Relaxed point defects in Y2Si2O7 (C2/m)

Each is one defect in a periodic cell, named by the atoms that it adds and removes. Nearby atoms may have rearranged, and its site needn't be the most stable one. Unless it was free, the lattice is the bulk crystal's, which may come from another functional.

One interstitial Cu atom (CuO42Si12Y12, charge +3), loosely relaxed in r2SCAN:
67
Lattice="1.9279 0 -9.2668 0.9639 -8.9907 -4.6334 -10.3267 -4.4954 0.0063" pbc="T T T"
O -6.011 -12.113 -12.859
O -2.506 -10.355 -12.731
O 0.052 -9.045 -12.563
Si -2.917 -8.944 -12.004
O -4.529 -9.075 -11.712
O -7.871 -13.446 -11.479
Si -6.097 -8.915 -11.247
Si 0.861 -8.947 -11.164
O -2.151 -8.838 -10.581
O 1.369 -4.448 -10.601
O -6.445 -10.263 -10.381
O -6.316 -7.596 -10.313
O 0.494 -7.606 -10.312
O -3.16 -5.906 -10.255
Y -5.061 -11.577 -9.366
Y -8.374 -7.201 -9.276
Y -1.512 -7.113 -9.286
Y 1.91 -6.218 -9.265
Y -1.482 -1.791 -9.255
Y -4.991 -6.375 -9.039
O -6.951 -12.115 -8.261
O -3.525 -10.329 -8.271
O -6.992 -5.791 -8.199
O -0.081 -5.773 -8.243
O -0.009 -3.09 -8.207
O -3.433 -7.633 -8.136
O -7.823 -8.985 -7.973
O -0.8 -8.909 -7.986
O -4.421 -4.457 -7.883
Si -0.364 -4.435 -7.364
Si -3.797 -9.012 -7.337
Si -7.281 -4.446 -7.319
O -5.401 -8.911 -7.029
O -1.972 -4.369 -7.039
Si -6.976 -8.988 -6.601
Si -0.04 -8.987 -6.551
Si -3.503 -4.505 -6.566
O -3.008 -9.076 -5.932
O 0.398 -4.463 -5.938
O -6.4 -4.427 -5.947
O -7.261 -10.296 -5.671
O -0.372 -7.663 -5.668
O -7.286 -7.623 -5.739
O -3.755 -5.799 -5.607
O -0.404 -1.293 -5.616
O -3.816 -3.247 -5.468
Y -9.229 -7.204 -4.78
Y -9.327 -10.71 -4.668
Y -5.874 -6.271 -4.741
Y -2.431 -1.486 -4.714
Y -2.402 -7.363 -4.634
Y -5.934 -11.593 -4.463
Cu -3.462 -4.056 -3.784
O -4.527 -7.661 -3.68
O -7.843 -5.807 -3.651
O -1.673 -3.471 -3.731
O -0.933 -6.017 -3.539
O -8.913 -8.848 -3.343
O -5.243 -4.421 -3.35
Si -8.185 -4.484 -2.777
Si -1.361 -4.738 -2.668
O -2.984 -4.902 -2.284
O -9.682 -4.522 -2.164
Si -5.368 -4.501 -1.69
O -7.093 -4.455 -1.482
O -1.378 -1.367 -1.116
O -4.955 -3.137 -0.967

One interstitial Cu atom (CuO42Si12Y12, charge -1), loosely relaxed in r2SCAN:
67
Lattice="1.9279 0 -9.2668 0.9639 -8.9907 -4.6334 -10.3267 -4.4954 0.0063" pbc="T T T"
O -6.064 -12.159 -12.917
O -2.583 -10.387 -12.915
O -0.01 -8.997 -12.571
Si -2.948 -9.082 -12.002
O -4.505 -9.218 -11.552
Si -6.102 -9.112 -11.187
Si 0.836 -9.03 -11.187
O -2.086 -9.023 -10.621
O 1.413 -4.534 -10.55
O -6.462 -10.432 -10.292
O -6.314 -7.783 -10.258
O 0.517 -7.691 -10.306
O -2.973 -5.859 -10.331
Y -8.363 -7.26 -9.263
Y -1.531 -7.235 -9.329
Y -4.979 -6.263 -9.326
Y -1.517 -1.7 -9.297
Y -5.018 -11.776 -9.235
Y 1.889 -6.335 -9.134
O -7.053 -12.345 -8.326
O -3.514 -7.655 -8.274
O -0.219 -5.768 -8.298
O -0.074 -3.102 -8.306
O -3.493 -10.347 -8.231
O -6.97 -5.857 -8.236
O -0.914 -8.927 -7.95
O -4.4 -4.513 -7.98
O -7.862 -9.014 -7.943
Si -3.823 -8.987 -7.387
Si -7.293 -4.498 -7.382
Si -0.439 -4.422 -7.407
O -5.427 -9.011 -7.098
O -8.873 -4.562 -6.955
O -2.007 -4.279 -6.984
O 1.378 -7.986 -6.664
Si -6.97 -8.989 -6.594
Si -3.583 -4.434 -6.58
Si -0.142 -8.668 -6.521
O -6.433 -4.468 -6.011
O 0.409 -4.469 -6.024
O -3.096 -8.964 -5.941
O -7.237 -7.627 -5.753
O -7.237 -10.286 -5.659
O -0.795 -7.431 -5.692
O -3.815 -5.781 -5.689
O -3.935 -3.11 -5.69
O -0.442 -1.396 -5.7
Y 0.958 -6.293 -4.83
Y -5.952 -11.827 -4.714
Y -9.208 -7.258 -4.694
Y -5.878 -6.204 -4.682
Y -2.482 -1.749 -4.679
Y -2.564 -7.193 -4.518
O -7.707 -5.901 -3.661
O -4.623 -7.714 -3.593
O -1.02 -5.854 -3.594
O -1.135 -3.168 -3.513
O -5.252 -4.48 -3.355
O -8.804 -9.043 -3.349
Si -8.519 -4.678 -2.727
Si -1.341 -4.57 -2.667
Cu -0.031 -1.677 -2.643
O -2.921 -4.664 -2.243
Si -4.519 -4.528 -1.925
O -7.555 -4.577 -1.354
O -4.814 -3.177 -1.059
O -1.316 -1.08 -0.976

One interstitial Cu atom (CuO42Si12Y12, charge -3), loosely relaxed in r2SCAN:
67
Lattice="1.9279 0 -9.2668 0.9639 -8.9907 -4.6334 -10.3267 -4.4954 0.0063" pbc="T T T"
O -6.114 -12.177 -12.885
O -2.74 -10.271 -12.826
O -0.063 -8.804 -12.525
Si -2.942 -8.902 -11.97
O -4.508 -8.831 -11.56
Si -6.093 -8.951 -11.192
Si 0.727 -9.16 -11.073
O -2.127 -8.907 -10.565
O 1.488 -4.529 -10.634
O -6.321 -10.345 -10.379
O 0.463 -7.482 -10.42
O -2.891 -5.776 -10.282
O -6.365 -7.676 -10.234
Y -5.002 -6.173 -9.359
Y 1.9 -2.663 -9.41
Y -4.869 -11.69 -9.289
Y -8.303 -10.82 -9.176
Y -1.489 -7.201 -9.248
Cu 1.016 -8.953 -8.832
Y -1.561 -1.773 -8.847
O -0.063 -3.375 -8.441
O -3.491 -10.259 -8.259
O -3.554 -7.597 -8.223
O -6.919 -5.883 -8.189
O -6.626 -11.99 -8.115
O -0.04 -5.957 -8.131
O -7.847 -8.95 -7.96
O -4.412 -4.442 -7.977
O -0.867 -8.99 -7.818
Si -7.366 -4.544 -7.367
Si -0.369 -4.548 -7.387
Si -3.844 -8.953 -7.337
O -1.986 -4.59 -7.077
O 1.359 -0.246 -7.079
O -5.444 -8.99 -6.981
Si -7.024 -8.926 -6.574
Si -3.551 -4.492 -6.6
O -0.896 -1.802 -6.498
Si -0.153 -9.182 -6.331
O -6.549 -4.442 -5.958
O 0.4 -4.448 -5.967
O -3.097 -8.95 -5.91
O -7.308 -7.584 -5.687
O -3.888 -5.804 -5.699
O -3.772 -3.149 -5.704
O -7.349 -10.239 -5.643
O -0.358 -7.748 -5.556
Y -5.965 -11.735 -4.736
Y 0.957 -2.6 -4.698
Y -2.362 -1.676 -4.7
Y -2.472 -7.26 -4.641
Y -5.934 -6.157 -4.607
Y 0.955 -6.187 -4.643
O -1.075 -5.764 -3.688
O -4.539 -7.586 -3.603
O -1.054 -3.12 -3.597
O -7.805 -5.846 -3.503
O -8.81 -8.903 -3.341
O -5.206 -4.442 -3.324
Si -8.439 -4.401 -2.826
Si -1.325 -4.475 -2.717
O -2.881 -4.476 -2.228
Si -4.473 -4.425 -1.882
O -9.924 -5.312 -1.658
O -7.544 -4.413 -1.358
O -4.827 -3.114 -0.978
O -1.804 -1.43 -0.891

One interstitial Cu atom (CuO42Si12Y12, charge -2, atomic moments summing to 0.6 μB), loosely relaxed in r2SCAN:
67
Lattice="1.9279 0 -9.2668 0.9639 -8.9907 -4.6334 -10.3267 -4.4954 0.0063" pbc="T T T"
O -6.072 -12.16 -12.922
O -2.549 -10.396 -12.927
O -0.012 -8.981 -12.59
Si -2.936 -9.099 -12.013
O -4.492 -9.29 -11.585
Si -6.081 -9.159 -11.176
Si 0.824 -9.035 -11.2
O -2.09 -9.018 -10.626
O 1.411 -4.61 -10.539
O -6.462 -10.494 -10.312
O 0.505 -7.703 -10.309
O -2.996 -5.841 -10.339
O -6.215 -7.883 -10.176
Y -8.359 -7.272 -9.282
Y -1.541 -7.214 -9.349
Y -5.01 -6.254 -9.35
Y -1.494 -1.681 -9.333
Y -5.004 -11.773 -9.236
Y 1.895 -6.362 -9.124
O -7.013 -12.339 -8.322
O -3.532 -7.625 -8.283
O -0.219 -5.773 -8.287
O -0.101 -3.114 -8.336
O -3.507 -10.32 -8.238
O -6.971 -5.852 -8.234
O -0.972 -8.86 -7.967
O -4.402 -4.497 -7.98
O -7.867 -9.06 -7.933
Si -3.839 -8.958 -7.398
Si -7.3 -4.496 -7.383
Si -0.436 -4.418 -7.405
O -5.438 -8.977 -7.083
O -2.007 -4.298 -6.99
O 1.447 -0.065 -6.958
O 1.378 -7.934 -6.67
Si -6.986 -8.979 -6.583
Si -0.131 -8.662 -6.566
Si -3.581 -4.423 -6.581
O -3.115 -8.94 -5.951
O -6.438 -4.471 -6.013
O 0.404 -4.44 -6.017
O -0.474 -1.417 -5.755
O -7.274 -7.619 -5.746
O -0.789 -7.423 -5.711
O -3.822 -5.771 -5.693
O -3.912 -3.098 -5.685
O -7.232 -10.27 -5.636
Y 0.956 -6.281 -4.842
Y -5.955 -11.815 -4.717
Y -5.883 -6.219 -4.694
Y -9.245 -7.221 -4.595
Y -2.448 -1.72 -4.642
Y -2.558 -7.19 -4.545
O -4.627 -7.725 -3.6
O -7.665 -5.915 -3.617
O -1.029 -5.855 -3.608
O -1.157 -3.178 -3.504
O -5.226 -4.484 -3.376
O -8.797 -9.067 -3.328
Si -8.535 -4.672 -2.742
Si -1.334 -4.581 -2.657
Cu 0.058 -1.706 -2.495
O -2.916 -4.684 -2.217
Si -4.517 -4.521 -1.936
O -7.563 -4.546 -1.356
O -4.814 -3.164 -1.082
O -1.354 -1.042 -0.988

One interstitial Cu atom (CuO42Si12Y12, atomic moments summing to 0.7 μB), loosely relaxed in r2SCAN:
67
Lattice="1.9279 0 -9.2668 0.9639 -8.9907 -4.6334 -10.3267 -4.4954 0.0063" pbc="T T T"
O -6.035 -12.169 -12.891
O -2.65 -10.333 -12.862
O -0.006 -8.962 -12.565
Si -2.947 -8.969 -12.01
O -4.514 -8.956 -11.568
Si -6.099 -8.988 -11.179
Si 0.828 -8.984 -11.175
O -2.096 -8.944 -10.629
O 1.367 -4.521 -10.593
O -6.397 -10.339 -10.317
O -6.415 -7.655 -10.292
O 0.532 -7.664 -10.266
O -3.036 -5.918 -10.323
Y -4.953 -11.723 -9.278
Y -1.526 -7.211 -9.298
Y -4.983 -6.265 -9.255
Y -8.398 -10.748 -9.229
Y -8.394 -7.268 -9.207
Y -1.578 -1.74 -9.202
O -3.629 -10.22 -8.329
O -0.127 -5.804 -8.263
O -6.914 -12.103 -8.228
O -3.508 -7.581 -8.191
O -6.997 -5.86 -8.201
O -0.098 -3.126 -8.221
O -0.961 -8.987 -7.956
O -7.836 -9.004 -7.92
O -4.427 -4.522 -7.948
Si -3.851 -8.937 -7.351
Si -0.426 -4.479 -7.362
Si -7.304 -4.502 -7.35
O 1.451 -8.757 -7.045
O -2.011 -4.439 -6.966
O -5.433 -8.875 -6.929
O 1.444 -0.01 -6.94
Si -0.106 -8.837 -6.583
Si -3.595 -4.494 -6.561
Si -7.009 -8.967 -6.524
O -6.476 -4.482 -5.958
O 0.403 -4.495 -5.969
O -3.032 -8.997 -5.948
O -0.491 -7.508 -5.745
O -3.923 -3.139 -5.708
O -0.467 -1.344 -5.674
O -7.282 -10.316 -5.649
O -7.366 -7.633 -5.648
O -3.885 -5.812 -5.65
Y -5.918 -11.796 -4.651
Y -9.335 -10.728 -4.654
Y 0.945 -2.765 -4.652
Y -2.537 -1.718 -4.746
Y -2.493 -7.239 -4.632
Y -5.939 -6.21 -4.642
O -4.558 -7.66 -3.655
O -1.15 -3.319 -3.667
O -0.973 -5.97 -3.581
O -8.009 -5.801 -3.621
O -8.833 -8.979 -3.319
O -5.348 -4.482 -3.319
Si -1.393 -4.668 -2.715
Si -8.251 -4.45 -2.739
O -2.973 -4.951 -2.308
Cu -2.185 -2.363 -2.168
Si -4.546 -4.588 -1.912
O -7.481 -4.523 -1.321
O -4.835 -3.275 -0.981
O -1.21 -1.135 -0.93

One interstitial Cu atom (CuO84Si24Y24, charge +1), relaxed in r2SCAN:
133
Lattice="7.8484 8.9907 -4.6376 7.8484 -8.9907 -4.6376 -12.805 0 -4.625" pbc="T T T"
Si 3.985 0.02 -11.997
O 2.405 0.027 -11.58
O -1.028 4.496 -11.569
Si 0.819 0.006 -11.187
Si 7.716 -0.014 -11.2
O 1.382 -4.495 -10.604
O -2.07 0.003 -10.588
O 4.817 0 -10.604
O 11.702 -0.01 -10.614
O 1.4 4.495 -10.599
O 4.01 3.183 -10.368
O -2.927 -5.836 -10.308
O -2.926 -3.152 -10.309
O 3.968 -3.155 -10.312
O 0.515 -1.338 -10.316
O 7.395 -1.348 -10.314
O 0.502 1.341 -10.296
O 7.427 1.328 -10.308
O -2.928 3.155 -10.292
O -2.927 5.837 -10.292
Y -1.512 -7.245 -9.276
Y 1.933 -2.748 -9.292
Y 8.795 -2.742 -9.251
Y 5.361 -1.751 -9.283
Y -1.511 -1.745 -9.275
Y -1.539 1.736 -9.263
Y 5.408 1.688 -9.286
Y 1.876 2.724 -9.284
Y 8.821 2.759 -9.283
Y -1.538 7.257 -9.263
Y -4.957 2.749 -9.247
Y -4.957 6.244 -9.246
Cu 4.395 4.466 -8.84
O -0.079 -5.845 -8.257
O 6.766 -3.155 -8.252
O -0.073 -3.141 -8.257
O 3.332 -1.319 -8.261
O 3.341 1.365 -8.264
O -3.556 -7.623 -8.23
O -3.557 -1.366 -8.23
O 10.212 -1.332 -8.241
O -3.563 1.32 -8.243
O 10.213 1.345 -8.246
O 6.779 3.148 -8.213
O -0.095 3.157 -8.244
O -0.096 5.834 -8.244
O -3.562 7.672 -8.242
O -4.45 -4.493 -8.018
O 2.462 -4.495 -7.959
O 5.923 -0.003 -7.958
O 12.8 0.021 -7.957
O -0.973 -0.002 -7.949
O -4.397 4.496 -7.945
O 2.486 4.497 -7.9
Si -7.295 -4.495 -7.359
Si -0.38 -4.492 -7.4
Si 6.453 -4.494 -7.373
Si -3.863 -0.018 -7.36
Si 3.031 0.02 -7.375
Si 9.908 0.007 -7.359
Si -7.3 4.496 -7.357
Si -0.404 4.496 -7.352
Si 6.528 4.496 -7.327
O -1.996 -4.483 -7.112
O 4.872 -4.493 -6.969
O 1.446 0.043 -6.98
O 8.324 -0.003 -6.951
O 1.446 8.949 -6.98
O -5.444 -0.025 -6.943
O -1.984 4.494 -6.949
O 4.891 4.499 -6.918
Si -3.554 -4.491 -6.7
Si 3.29 -4.494 -6.566
Si 10.187 -4.494 -6.562
Si -0.133 0.015 -6.562
Si 6.739 0.009 -6.554
Si -3.573 4.495 -6.552
Si -7.029 -0.004 -6.549
Si 3.268 4.497 -6.456
Si 10.189 4.496 -6.547
O 0.363 -4.495 -5.96
O 7.283 -4.494 -5.983
O -9.919 -0.002 -5.951
O -3.031 0 -5.966
O 3.853 0.013 -5.976
O 0.444 4.496 -5.968
O 7.31 4.497 -5.93
O 6.418 -7.655 -5.685
O 2.983 -5.833 -5.681
O -3.844 -3.184 -5.72
O 2.982 -3.155 -5.681
O -7.345 -1.339 -5.658
O -0.423 -1.327 -5.671
O 6.417 -1.333 -5.684
O -7.333 1.34 -5.678
O 6.434 1.347 -5.673
O -0.453 1.35 -5.677
O -3.882 3.155 -5.673
O 6.435 7.645 -5.673
O 2.997 3.147 -5.622
O 2.997 5.848 -5.623
Y 4.394 -7.244 -4.652
Y 7.83 -6.252 -4.696
Y 7.83 -2.737 -4.697
Y 4.393 -1.745 -4.651
Y -5.917 2.75 -4.652
Y 0.972 -2.757 -4.646
Y -5.971 -2.723 -4.646
Y -2.443 -1.69 -4.65
Y 4.409 1.72 -4.615
Y -2.487 1.751 -4.646
Y 0.947 2.744 -4.613
Y 4.409 7.273 -4.614
O 5.811 -5.838 -3.613
O -1.072 -3.151 -3.58
O 5.811 -3.151 -3.613
O -4.506 -1.365 -3.625
O 2.364 -1.344 -3.609
O -4.516 1.319 -3.624
O 2.364 1.334 -3.604
O -1.083 3.156 -3.614
O 5.81 3.156 -3.615
O 5.81 5.836 -3.615
O 1.506 -4.494 -3.305
O -8.821 0.005 -3.311
O -1.926 0.002 -3.321
O 4.951 -0.019 -3.319
O 1.505 4.497 -3.316
Si -4.816 -0.019 -2.737
Si 2.059 -0.006 -2.723
O 0.475 0.004 -2.314
O 3.921 4.496 -2.329
Si -1.109 -0.007 -1.918

One interstitial Cu atom (CuO84Si24Y24, charge +2, atomic moments summing to 1 μB), loosely relaxed in r2SCAN:
133
Lattice="7.8484 8.9907 -4.6376 7.8484 -8.9907 -4.6376 -12.805 0 -4.625" pbc="T T T"
Si 3.961 -0.008 -12.019
O 2.383 0.018 -11.596
Si 0.796 -0.012 -11.203
Si 7.719 -0.046 -11.201
O 1.378 -4.498 -10.613
O 4.786 -0.09 -10.624
O -2.085 0.01 -10.589
O 11.702 -0.002 -10.615
O 1.367 4.48 -10.588
O -2.932 -5.842 -10.289
O -2.939 -3.16 -10.298
O 3.941 -3.165 -10.328
O 0.495 -1.353 -10.333
O 7.375 -1.368 -10.307
O 0.476 1.323 -10.312
O 7.435 1.301 -10.295
O -2.951 3.142 -10.294
O 4.018 3.202 -10.28
O -2.944 5.825 -10.314
Y 5.401 1.539 -9.352
Y -1.51 -7.251 -9.265
Y 1.912 -2.752 -9.297
Y 5.342 -1.818 -9.273
Y -1.525 -1.745 -9.278
Y -1.56 1.73 -9.264
Y 1.817 2.688 -9.303
Y 8.845 2.766 -9.338
Y -4.967 6.235 -9.251
Y -1.54 7.247 -9.281
Y 8.774 -2.729 -9.21
Y -4.969 2.727 -9.234
Cu 4.467 4.151 -8.676
O -0.094 -3.148 -8.259
O 3.321 -1.331 -8.26
O 3.34 1.356 -8.291
O 10.204 1.362 -8.256
O 6.386 3.364 -8.348
O -0.068 5.83 -8.258
O -3.583 7.668 -8.288
O -3.554 -7.619 -8.185
O -0.072 -5.856 -8.237
O 6.755 -3.179 -8.228
O -3.556 -1.388 -8.196
O 10.209 -1.32 -8.236
O -3.577 1.302 -8.248
O -0.097 3.159 -8.246
O 2.463 -4.49 -7.963
O -0.979 0.002 -7.955
O 5.92 -0.047 -7.965
O 12.779 0.016 -7.97
O -4.386 4.486 -7.963
O 2.635 4.467 -7.968
O -4.456 -4.493 -7.95
Si -7.317 -4.503 -7.359
Si -0.385 -4.496 -7.397
Si 3.029 0.016 -7.383
Si 9.903 0.023 -7.365
Si -7.313 4.487 -7.36
Si -0.398 4.504 -7.356
Si 6.46 -4.522 -7.349
Si -3.865 -0.027 -7.348
Si 6.512 4.647 -7.31
O -1.995 -4.514 -7.071
O 4.874 -4.544 -6.962
O 8.315 0.016 -6.971
O 1.442 0.073 -6.998
O 1.445 8.936 -6.975
O -5.444 -0.038 -6.926
O -1.972 4.522 -6.934
O 4.864 4.791 -6.899
Si -3.545 -4.471 -6.647
Si 3.291 -4.501 -6.573
Si 10.179 -4.504 -6.551
Si -0.135 0.033 -6.57
Si 6.738 0 -6.559
Si -3.573 4.49 -6.564
Si 10.159 4.475 -6.56
Si -7.033 -0.002 -6.549
Si 3.237 4.578 -6.423
O 0.364 -4.482 -5.957
O 7.281 -4.506 -5.955
O -9.912 0.002 -5.952
O -3.028 0.016 -5.96
O 3.852 0.01 -5.986
O 0.496 4.499 -5.998
O 7.294 4.46 -5.948
O 6.435 -7.657 -5.666
O 2.959 -5.843 -5.691
O 3 -3.171 -5.672
O -7.353 -1.343 -5.669
O -0.411 -1.313 -5.681
O 6.434 -1.329 -5.666
O -7.336 1.338 -5.673
O -0.456 1.366 -5.682
O 6.427 1.366 -5.721
O -3.877 3.151 -5.687
O 6.437 7.646 -5.668
O -3.8 -3.226 -5.603
O 3.051 3.203 -5.626
O 2.905 5.926 -5.641
Y 4.402 -7.241 -4.66
Y 7.834 -6.252 -4.663
Y 7.828 -2.751 -4.668
Y -5.964 -2.71 -4.679
Y 0.99 -2.733 -4.656
Y -5.914 2.748 -4.656
Y 4.402 -1.743 -4.648
Y -2.436 -1.647 -4.644
Y 4.41 1.717 -4.623
Y -2.486 1.763 -4.632
Y 0.956 2.748 -4.616
Y 4.4 7.278 -4.627
O 5.809 -5.848 -3.603
O 5.803 -3.153 -3.598
O -4.51 -1.361 -3.63
O 2.377 -1.339 -3.61
O -4.524 1.323 -3.621
O 2.37 1.335 -3.613
O -1.059 3.143 -3.602
O 5.808 3.144 -3.613
O 5.793 5.818 -3.637
O -1.016 -3.026 -3.543
O 1.432 -4.536 -3.304
O -8.828 -0.013 -3.305
O -1.926 0.023 -3.308
O 4.963 -0.009 -3.327
O 1.5 4.49 -3.308
Si -4.818 -0.018 -2.737
Si 2.064 -0.001 -2.723
O 3.893 -4.516 -2.35
O 0.482 0.007 -2.316
O 3.912 4.485 -2.322
Si -1.099 -0.004 -1.91
